Relaxed surfaces of Ca2Pt7InAs3 (I-4m2)

Miller indices refer to the conventional cell with roughly a = 4.1 Å, c = 28.5 Å. A slab's termination, or an adsorbate's site, needn't be the most stable one. Unless it was free, the lattice is the bulk crystal's, which may come from another functional.

A (116) slab (15 As, 10 Ca, 5 In and 35 Pt atoms), relaxed in r2SCAN:
65
Lattice="5.8008 0 0 0 16.6658 0 0 0 26.2711" pbc="T T F"
As 0.06 2.871 7.441
Pt 5.576 9.082 7.608
As 4.415 6.995 7.745
Ca 2.879 10.143 8.087
Ca 2.947 4 8.152
In 0.028 15.308 8.28
Pt 1.446 1.089 8.354
Pt 4.429 1.143 8.399
Pt 5.771 5.087 8.367
As 0.039 11.181 8.64
Pt 4.279 13.032 8.596
Pt 1.588 13.055 8.616
Pt 2.95 15.381 8.557
Pt 2.891 7.297 9.64
As 2.897 1.525 10.259
As 1.396 5.451 10.305
Ca 5.779 8.216 10.36
Ca 5.797 2.648 10.678
Pt 1.43 11.195 10.758
Pt 4.377 11.221 10.751
Pt 4.369 16.227 10.799
Pt 1.434 16.253 10.799
Pt 0.006 13.749 10.921
In 2.913 13.762 10.919
As 2.899 9.224 11.07
Pt 2.825 3.706 11.263
Pt 5.773 5.569 12.288
As 0.002 16.644 12.755
Ca 2.889 6.56 12.872
Pt 4.364 9.58 13.05
As 4.369 3.79 13.136
Pt 1.458 9.591 13.079
In 0.013 12.123 13.136
Pt 2.919 12.123 13.136
Pt 1.458 14.655 13.192
Pt 4.364 14.666 13.221
Ca 2.889 1.02 13.399
As 0.002 7.602 13.516
Pt 5.773 2.011 13.983
Pt 2.825 3.874 15.008
As 2.899 15.022 15.201
Pt 0.006 10.497 15.35
In 2.913 10.484 15.352
Pt 1.434 7.993 15.473
Pt 4.369 8.019 15.472
Pt 4.377 13.025 15.521
Pt 1.43 13.051 15.514
Ca 5.797 4.932 15.593
Ca 5.779 16.03 15.911
As 1.396 2.129 15.966
As 2.897 6.055 16.012
Pt 2.891 0.283 16.631
As 0.039 13.065 17.632
Pt 2.95 8.865 17.714
Pt 1.588 11.191 17.655
Pt 4.279 11.214 17.675
Pt 5.771 2.493 17.904
Pt 4.429 6.437 17.872
Pt 1.446 6.491 17.917
In 0.028 8.938 17.992
Ca 2.947 3.58 18.119
Ca 2.879 14.102 18.184
As 4.415 0.585 18.526
Pt 5.576 15.164 18.663
As 0.06 4.709 18.83

A (118) slab (15 As, 10 Ca, 5 In and 35 Pt atoms), relaxed in r2SCAN with the first 26 atoms held:
65
Lattice="5.8008 0 0 2.9004 18.3476 0 0 0 26.1714" pbc="T T F"
Pt 1.45 1.214 11.048
Pt 4.351 1.173 11.014
As 5.801 8.174 11.113
Pt 2.9 3.676 11.185
In 5.801 3.676 11.185
Pt 1.45 6.137 11.322
As 2.9 17.525 11.257
Pt 4.351 6.179 11.356
Ca 2.9 9.164 11.921
Pt 5.801 13.853 12.004
As 4.351 11.933 12.308
Pt 5.801 10.012 12.613
Ca 2.9 14.701 12.696
Pt 4.351 17.686 13.261
Pt 7.251 17.728 13.295
In 2.9 1.842 13.432
Pt 5.801 1.842 13.432
As 2.9 6.34 13.359
As 5.801 15.691 13.504
Pt 1.45 4.345 13.603
Pt 4.351 4.303 13.569
Ca 5.801 7.33 14.168
Pt 2.9 12.019 14.251
As 7.251 10.099 14.555
Pt 2.9 8.178 14.86
Ca 5.801 12.867 14.943
As 4.29 15.113 7.452
Pt 5.08 17.329 8.025
Ca 5.653 0.532 8.267
In 2.885 5.552 8.769
As 2.972 9.992 8.776
As 2.818 1.222 8.898
Pt 1.349 3.192 8.859
Pt 4.378 3.187 8.865
Pt 5.779 5.537 9.026
Pt 4.32 8.015 9.203
Pt 1.549 8.069 9.271
Pt 5.073 13.878 9.356
Pt 3.042 15.888 9.424
Ca 5.913 10.977 9.606
As 7.388 13.957 9.956
Pt 3.085 12.008 10.146
Ca 5.875 16.676 10.589
Pt 4.355 15.905 15.481
Pt 7.241 15.868 15.471
Pt 2.899 0.002 15.591
In 5.798 0.028 15.617
As 5.813 4.382 15.604
As 2.905 13.879 15.711
Pt 1.506 2.463 15.849
Pt 4.284 2.495 15.849
Ca 2.827 5.367 16.342
Pt 5.804 10.149 16.56
Pt 5.539 6.266 16.945
As 4.263 8.289 16.97
Ca 2.894 11.045 17.162
Pt 4.444 13.969 17.567
Pt 7.226 13.997 17.622
Pt 2.909 16.455 17.786
Pt 4.412 0.432 17.946
Pt 1.394 0.428 17.957
As 2.89 2.393 18.061
As 5.843 12.033 18.076
In 5.814 16.434 18.067
Ca 5.784 3.041 18.398

A (001) slab (3 As, 2 Ca, 1 In and 7 Pt atoms), relaxed in r2SCAN with the first 4 atoms held:
13
Lattice="4.1018 0 0 0 4.1018 0 0 0 27.956" pbc="T T F"
Ca 2.051 2.051 12.29
As 0 0 13.568
Pt 2.051 0 15.013
Pt 0 2.051 14.96
Ca 0 0 7.769
Pt 2.051 2.051 8.62
As 2.051 0 9.874
Pt 0 0 11.163
Pt 0 0 16.977
In 2.051 2.051 17.058
Pt 2.051 0 19.026
Pt 0 2.051 19.027
As 0 0 20.429

A (105) slab (24 As, 16 Ca, 8 In and 56 Pt atoms), relaxed in r2SCAN with the first 38 atoms held:
104
Lattice="8.2035 0 0 -2.0509 17.5269 0 0 0 28.3259" pbc="T T F"
Pt 2.051 5.111 11.799
Pt 6.153 5.111 11.799
As 0 16.091 12.133
As 4.102 16.091 12.133
Ca 0 12.953 12.398
Ca 4.102 12.953 12.398
Pt 0 9.544 12.468
Pt 4.102 9.544 12.468
As 2.051 2.739 12.616
As 6.153 2.739 12.616
In 0 6.728 12.965
In 4.102 6.728 12.965
As 2.051 10.717 13.314
As 6.153 10.717 13.314
Pt 0 3.867 13.43
Pt 4.102 3.867 13.43
Ca 0 0.502 13.532
Ca 4.102 0.502 13.532
Pt 2.051 8.388 14.163
Pt 6.153 8.388 14.163
Pt 2.051 5.528 14.628
Pt 6.153 5.528 14.628
Pt 0 15.942 14.554
Pt 4.102 15.942 14.554
Pt 2.051 12.641 14.702
Pt 6.153 12.641 14.702
Pt 2.051 2.711 15.125
Pt 6.153 2.711 15.125
As 0 13.691 15.46
As 4.102 13.691 15.46
Ca 0 10.553 15.725
Ca 4.102 10.553 15.725
Pt 0 7.145 15.795
Pt 4.102 7.145 15.795
As 2.051 0.339 15.943
As 6.153 0.339 15.943
In 0 4.328 16.292
In 4.102 4.328 16.292
Pt 6.145 13.009 7.749
As 2.067 0.429 8.12
Pt 6.156 3.167 8.153
Pt 2.044 10.208 8.295
Pt 6.159 10.342 8.27
As 6.146 0.844 8.602
Pt 2.052 2.758 8.642
Pt 2.052 7.543 8.726
Pt 6.148 7.708 8.689
Ca -0.084 15.11 8.886
Ca 4.182 15.268 8.947
As 6.153 5.334 9.064
As 2.051 5.129 9.211
Pt 0.069 11.986 9.188
Pt 4.027 11.978 9.177
Pt -1.999 17.492 9.446
Pt 2.013 17.453 9.452
In 4.091 9.102 9.648
In 0.008 9.091 9.654
As 2.06 13.147 9.854
As 6.132 13.076 10.082
Pt -0.016 6.176 10.152
Pt 4.117 6.177 10.15
Ca -0.136 3.068 10.286
Ca 4.24 3.063 10.281
Pt 2.047 10.839 10.92
Pt 6.156 10.769 10.927
Pt 2.056 0.884 11.041
Pt 6.148 0.822 11.159
Pt 2.042 15.155 11.171
Pt 6.162 15.151 11.248
Pt 2.052 7.89 11.417
Pt 6.151 7.896 11.413
As 2.05 8.314 16.648
As 6.153 8.315 16.632
Pt -0.006 1.484 16.726
Pt 4.107 1.483 16.725
Ca 2.053 15.583 16.843
Ca 6.15 15.585 16.848
Pt 2.051 5.995 17.51
Pt 6.153 5.975 17.479
Pt 2.051 3.179 17.767
Pt 0 13.393 17.904
Pt 4.102 13.396 17.896
Pt 6.152 3.141 17.959
Pt 2.051 10.127 18.186
Pt 6.152 10.122 18.17
Pt 2.05 0.393 18.424
Pt 6.153 0.379 18.455
Ca -0.005 7.878 18.919
Ca 4.107 7.879 18.917
As -0.003 11.105 19.008
As 4.105 11.111 19.005
Pt -0.042 4.725 19.097
Pt 4.143 4.726 19.097
As -0.002 15.328 19.429
As 4.102 15.345 19.423
In -0.051 1.87 19.61
In 4.152 1.869 19.609
Pt 2.04 16.507 19.583
Pt 6.162 16.509 19.588
Ca 2.055 13.037 19.863
Ca 6.149 13.038 19.865
As 6.153 5.741 19.979
As 2.051 5.777 20.069
Pt 2.051 3.35 20.375
